Relaxed structures: R-3m CdCN2(11-20) on Pnma YScO3(001)

3 cells of CdCN2(11-20) on 2 of YScO3(001), with [1-102] along [110]; the film is strained by +3.0% and −2.0% in the plane and −0.1% along its normal. The learned potential PET-MAD placed the film on the substrate, for up to three pairs of terminations. DFT then relaxed up to 6 Å on each side of the interface, with the rest of the substrate held and the rest of the film rigid, and the same atoms of each slab alone.

The strained slab of R-3m CdCN2(11-20) alone (33 C, 33 Cd and 66 N atoms), relaxed in r2SCAN+rVV10:
132
Lattice="5.7148 7.8883 0 -5.7148 7.8883 0 0 0 30.72" pbc="T T F"
N 0.853 1.891 6.602
C 1.564 2.893 6.58
N 2.276 3.894 6.6
N -3.439 6.524 6.6
N 0.853 7.15 6.602
C 1.564 8.152 6.58
N 2.276 9.153 6.6
N 0.853 12.409 6.603
C 1.564 13.411 6.58
Cd -1.293 6.836 6.733
Cd 4.422 9.466 6.734
Cd -1.293 12.095 6.734
Cd 1.563 5.521 8.221
Cd -4.152 8.15 8.221
Cd 1.563 10.779 8.221
N -1.827 3.104 8.373
C -1.294 4.205 8.372
N -0.761 5.307 8.371
N 3.887 5.733 8.373
C 4.42 6.835 8.372
N 4.954 7.937 8.371
N -1.827 8.363 8.373
C -1.294 9.464 8.372
N -0.761 10.566 8.371
N 1.098 1.751 10.068
C 1.562 2.889 10.073
N 2.026 4.027 10.067
N -3.689 6.657 10.067
Cd -1.295 6.833 10.105
N 1.098 7.01 10.068
C 1.562 8.148 10.073
N 2.026 9.286 10.067
Cd 4.42 9.462 10.105
Cd -1.295 12.092 10.105
N 1.098 12.269 10.068
C 1.562 13.407 10.073
N -1.713 3.051 11.829
C -1.297 4.203 11.831
N -0.878 5.355 11.831
Cd 1.56 5.517 11.83
N 4.002 5.681 11.829
C 4.418 6.833 11.831
N 4.836 7.984 11.831
Cd -4.155 8.147 11.83
N -1.713 8.31 11.829
C -1.297 9.462 11.831
N -0.878 10.613 11.831
Cd 1.56 10.776 11.83
N 1.145 1.737 13.594
C 1.561 2.889 13.596
N 1.979 4.04 13.596
N -3.736 6.669 13.596
Cd -1.298 6.832 13.595
N 1.145 6.996 13.594
C 1.561 8.147 13.596
N 1.979 9.299 13.596
Cd 4.417 9.461 13.595
Cd -1.298 12.091 13.595
N 1.145 12.254 13.594
C 1.561 13.406 13.596
N -1.713 3.051 15.359
C -1.297 4.203 15.361
N -0.878 5.355 15.361
Cd 1.56 5.517 15.36
N 4.002 5.681 15.359
C 4.418 6.833 15.361
N 4.836 7.984 15.361
Cd -4.155 8.147 15.36
N -1.713 8.31 15.359
C -1.297 9.462 15.361
N -0.878 10.613 15.361
Cd 1.56 10.776 15.36
N 1.145 1.737 17.124
C 1.561 2.889 17.126
N 1.979 4.04 17.126
N -3.736 6.669 17.126
Cd -1.298 6.832 17.125
N 1.145 6.996 17.124
C 1.561 8.147 17.126
N 1.979 9.299 17.126
Cd 4.417 9.461 17.125
Cd -1.298 12.091 17.125
N 1.145 12.254 17.124
C 1.561 13.406 17.126
N -1.713 3.051 18.889
C -1.297 4.203 18.891
N -0.878 5.355 18.891
Cd 1.56 5.517 18.89
N 4.002 5.681 18.889
C 4.418 6.833 18.891
N 4.836 7.984 18.891
Cd -4.155 8.147 18.89
N -1.713 8.31 18.889
C -1.297 9.462 18.891
N -0.878 10.613 18.891
Cd 1.56 10.776 18.89
C 1.562 2.89 20.647
Cd -1.296 6.834 20.608
C 1.562 8.149 20.647
Cd 4.419 9.463 20.608
Cd -1.296 12.093 20.608
C 1.562 13.408 20.647
N 1.086 1.758 20.651
N 2.039 4.022 20.658
N -3.676 6.652 20.658
N 1.086 7.017 20.651
N 2.039 9.281 20.658
N 1.086 12.276 20.651
N -1.865 3.131 22.32
C -1.293 4.211 22.336
N -0.72 5.29 22.331
N 3.85 5.76 22.32
C 4.422 6.84 22.336
N 4.995 7.92 22.331
N -1.865 8.39 22.32
C -1.293 9.47 22.336
N -0.72 10.549 22.331
Cd 1.565 5.525 22.535
Cd -4.15 8.154 22.535
Cd 1.565 10.784 22.535
Cd -1.289 6.843 23.938
Cd 4.426 9.473 23.938
Cd -1.289 12.102 23.938
N 0.859 1.899 24.148
N 0.859 7.158 24.148
N 0.859 12.417 24.148
C 1.569 2.902 24.162
N 2.279 3.906 24.153
N -3.436 6.535 24.153
C 1.569 8.161 24.162
N 2.279 9.165 24.153
C 1.569 13.42 24.162
